Relaxed crystal structures

V2N (Pnnm), relaxed in PBE:
{"group": "Pnnm", "cell": {"a": 4.481, "b": 4.964, "c": 2.823}, "sites": [["N", "2a", 0, 0, 0], ["V", "4g", 0.2441, 0.3411, 0]]}

Ta2N (Pnnm), relaxed in PBE:
{"group": "Pnnm", "cell": {"a": 4.928, "b": 5.437, "c": 3.011}, "sites": [["N", "2a", 0, 0, 0], ["Ta", "4g", 0.2388, 0.3366, 0]]}

Cr2N (Pnnm), relaxed in PBE:
{"group": "Pnnm", "cell": {"a": 4.431, "b": 4.762, "c": 2.763}, "sites": [["N", "2a", 0, 0, 0], ["Cr", "4g", 0.2419, 0.3361, 0]]}

Cr2N (Pnnm), no spin, relaxed in PBE:
{"group": "Pnnm", "cell": {"a": 4.384, "b": 4.748, "c": 2.762}, "sites": [["N", "2a", 0, 0, 0], ["Cr", "4g", 0.2435, 0.3353, 0]]}

OsN2 (Pnnm), relaxed in PBE:
{"group": "Pnnm", "cell": {"a": 4.139, "b": 4.945, "c": 2.695}, "sites": [["Os", "2a", 0, 0, 0], ["N", "4g", 0.1271, 0.404, 0]]}

ReP2 (Pnnm), relaxed in PBE:
{"group": "Pnnm", "cell": {"a": 5.289, "b": 6.101, "c": 2.859}, "sites": [["Re", "2a", 0, 0, 0], ["P", "4g", 0.1632, 0.3763, 0]]}
